Relaxed structures from a DFT study of SiH2CH2CHCH2 adsorbed on Si-terminated NiSi2(111)

They can include metastable forms and reference structures, such as a clean host or a free molecule. Learned potentials proposed many of the starting structures, and made any amorphous part.

A slab (C3H7Ni36Si73), relaxed in rev-vdW-DF2 with the first 54 atoms held:
119
Lattice="11.5344 0 0 -5.7672 9.9891 0 0 0 27.5" pbc="T T F"
Si 0 2.22 6
Si 3.845 2.22 6
Si 7.69 2.22 6
Si -1.922 5.55 6
Si 1.922 5.55 6
Si 5.767 5.55 6
Si -3.845 8.879 6
Si 0 8.879 6
Si 3.845 8.879 6
Ni 1.922 1.11 6.785
Ni 5.767 1.11 6.785
Ni 9.612 1.11 6.785
Ni 0 4.44 6.785
Ni 3.845 4.44 6.785
Ni 7.69 4.44 6.785
Ni -1.922 7.769 6.785
Ni 1.922 7.769 6.785
Ni 5.767 7.769 6.785
Si 0 0 7.57
Si 3.845 0 7.57
Si 7.69 0 7.57
Si -1.922 3.33 7.57
Si 1.922 3.33 7.57
Si 5.767 3.33 7.57
Si -3.845 6.659 7.57
Si 0 6.659 7.57
Si 3.845 6.659 7.57
Si 1.922 1.11 9.139
Si 5.767 1.11 9.139
Si 9.612 1.11 9.139
Si 0 4.44 9.139
Si 3.845 4.44 9.139
Si 7.69 4.44 9.139
Si -1.922 7.769 9.139
Si 1.922 7.769 9.139
Si 5.767 7.769 9.139
Ni 0 0 9.924
Ni 3.845 0 9.924
Ni 7.69 0 9.924
Ni -1.922 3.33 9.924
Ni 1.922 3.33 9.924
Ni 5.767 3.33 9.924
Ni -3.845 6.659 9.924
Ni 0 6.659 9.924
Ni 3.845 6.659 9.924
Si 0 2.22 10.709
Si 3.845 2.22 10.709
Si 7.69 2.22 10.709
Si -1.922 5.55 10.709
Si 1.922 5.55 10.709
Si 5.767 5.55 10.709
Si -3.845 8.879 10.709
Si 0 8.879 10.709
Si 3.845 8.879 10.709
Si -1.885 3.333 12.275
Si 1.953 3.314 12.275
Si 5.804 3.321 12.278
Si -3.818 6.64 12.271
Si 0.018 6.627 12.273
Si 3.873 6.645 12.285
Si -5.739 9.974 12.285
Si -1.896 9.958 12.278
Si 1.959 9.969 12.281
Ni 7.745 2.228 13.035
Ni 0.023 8.827 13.035
Ni 0.036 2.219 13.057
Ni 3.875 2.201 13.054
Ni -1.911 5.546 13.102
Ni 1.945 5.523 13.054
Ni 5.805 5.53 13.055
Ni -3.811 8.846 13.05
Ni 3.88 8.862 13.063
Si 5.823 1.078 13.718
Si 1.948 1.078 13.803
Si 3.879 4.427 13.819
Si 9.652 1.097 13.854
Si 0.018 4.433 13.863
Si 7.71 4.422 13.914
Si 1.957 7.743 13.855
Si 5.805 7.744 13.871
Si -1.894 7.764 13.92
Si 3.93 2.17 15.437
Si 7.778 2.211 15.443
Si 0.057 8.813 15.445
Si 0.068 2.212 15.459
Si 1.965 5.516 15.456
Si 5.809 5.521 15.472
Si -1.918 5.558 15.498
Si -3.802 8.842 15.465
Si 3.9 8.854 15.454
Ni 5.917 1.027 15.927
Ni 1.981 1.064 16.062
Ni 3.895 4.4 16.088
Ni 9.697 1.093 16.16
Ni 0.011 4.445 16.157
Ni 7.691 4.402 16.245
Ni 1.988 7.718 16.162
Ni 5.808 7.737 16.173
Ni -1.882 7.804 16.258
Si -1.889 3.304 16.905
Si 1.976 3.29 16.877
Si -3.811 6.645 16.945
Si 3.894 6.588 16.906
Si 0.045 6.653 16.915
Si -5.683 9.972 16.896
Si 1.986 9.958 16.861
Si 3.995 0.171 16.99
Si 5.719 3.139 16.974
C 4.381 1.04 18.734
C 5.279 2.332 18.698
H 6.262 2.11 19.148
H 4.979 0.249 19.225
Si 1.989 2.745 19.163
H 4.819 3.116 19.325
H 2.447 0.348 19.481
H 0.576 2.421 19.543
C 3.093 1.24 19.559
H 2.422 3.937 19.965
H 3.354 1.341 20.63

A slab (C3H7Ni36Si73), relaxed in rev-vdW-DF2 with the first 54 atoms held:
119
Lattice="11.5344 0 0 -5.7672 9.9891 0 0 0 27.5" pbc="T T F"
Si 0 2.22 6
Si 3.845 2.22 6
Si 7.69 2.22 6
Si -1.922 5.55 6
Si 1.922 5.55 6
Si 5.767 5.55 6
Si -3.845 8.879 6
Si 0 8.879 6
Si 3.845 8.879 6
Ni 1.922 1.11 6.785
Ni 5.767 1.11 6.785
Ni 9.612 1.11 6.785
Ni 0 4.44 6.785
Ni 3.845 4.44 6.785
Ni 7.69 4.44 6.785
Ni -1.922 7.769 6.785
Ni 1.922 7.769 6.785
Ni 5.767 7.769 6.785
Si 0 0 7.57
Si 3.845 0 7.57
Si 7.69 0 7.57
Si -1.922 3.33 7.57
Si 1.922 3.33 7.57
Si 5.767 3.33 7.57
Si -3.845 6.659 7.57
Si 0 6.659 7.57
Si 3.845 6.659 7.57
Si 1.922 1.11 9.139
Si 5.767 1.11 9.139
Si 9.612 1.11 9.139
Si 0 4.44 9.139
Si 3.845 4.44 9.139
Si 7.69 4.44 9.139
Si -1.922 7.769 9.139
Si 1.922 7.769 9.139
Si 5.767 7.769 9.139
Ni 0 0 9.924
Ni 3.845 0 9.924
Ni 7.69 0 9.924
Ni -1.922 3.33 9.924
Ni 1.922 3.33 9.924
Ni 5.767 3.33 9.924
Ni -3.845 6.659 9.924
Ni 0 6.659 9.924
Ni 3.845 6.659 9.924
Si 0 2.22 10.709
Si 3.845 2.22 10.709
Si 7.69 2.22 10.709
Si -1.922 5.55 10.709
Si 1.922 5.55 10.709
Si 5.767 5.55 10.709
Si -3.845 8.879 10.709
Si 0 8.879 10.709
Si 3.845 8.879 10.709
Si -1.89 3.336 12.274
Si 1.948 3.315 12.261
Si 5.806 3.321 12.274
Si -3.819 6.644 12.28
Si 0.019 6.627 12.277
Si 3.877 6.64 12.281
Si -5.736 9.972 12.281
Si -1.894 9.957 12.275
Si 1.964 9.965 12.281
Ni 0.032 2.22 13.041
Ni 3.862 2.208 13.04
Ni 7.747 2.219 13.051
Ni -1.905 5.544 13.106
Ni 1.948 5.517 13.052
Ni 5.799 5.524 13.065
Ni 0.033 8.827 13.053
Ni -3.808 8.862 13.063
Ni 3.884 8.856 13.067
Si 5.803 1.089 13.663
Si 1.945 1.093 13.824
Si 9.664 1.094 13.826
Si 3.878 4.421 13.846
Si 1.965 7.729 13.832
Si 0.023 4.428 13.867
Si 7.712 4.425 13.908
Si 5.819 7.739 13.866
Si -1.899 7.761 13.916
Si 0.067 2.212 15.419
Si 3.935 2.16 15.418
Si 1.981 5.484 15.431
Si 7.781 2.208 15.461
Si -1.911 5.548 15.506
Si 5.814 5.516 15.479
Si 0.066 8.793 15.466
Si 3.92 8.837 15.459
Si -3.793 8.856 15.48
Ni 5.904 1.018 15.861
Ni 1.979 1.093 16.105
Ni 9.715 1.092 16.114
Ni 3.907 4.371 16.143
Ni 2.004 7.679 16.122
Ni 0.027 4.429 16.175
Ni 7.697 4.396 16.24
Ni 5.826 7.734 16.175
Ni -1.879 7.793 16.254
Si 2.003 9.94 16.785
Si -1.881 3.287 16.906
Si 1.963 3.303 16.87
Si 0.059 6.647 16.912
Si 3.904 6.587 16.896
Si -5.688 9.978 16.886
Si 4.008 0.148 16.975
Si 5.753 3.102 16.967
Si -3.803 6.637 16.952
C 4.291 1.11 18.673
C 5.346 2.269 18.717
H 3.291 1.506 18.909
Si 7.408 0.186 19.084
H 4.877 3.108 19.265
H 7.408 2.648 19.368
H 4.524 0.372 19.461
C 6.63 1.872 19.477
H 0.73 9.064 19.514
H 8.694 0.046 19.838
H 6.398 1.826 20.56
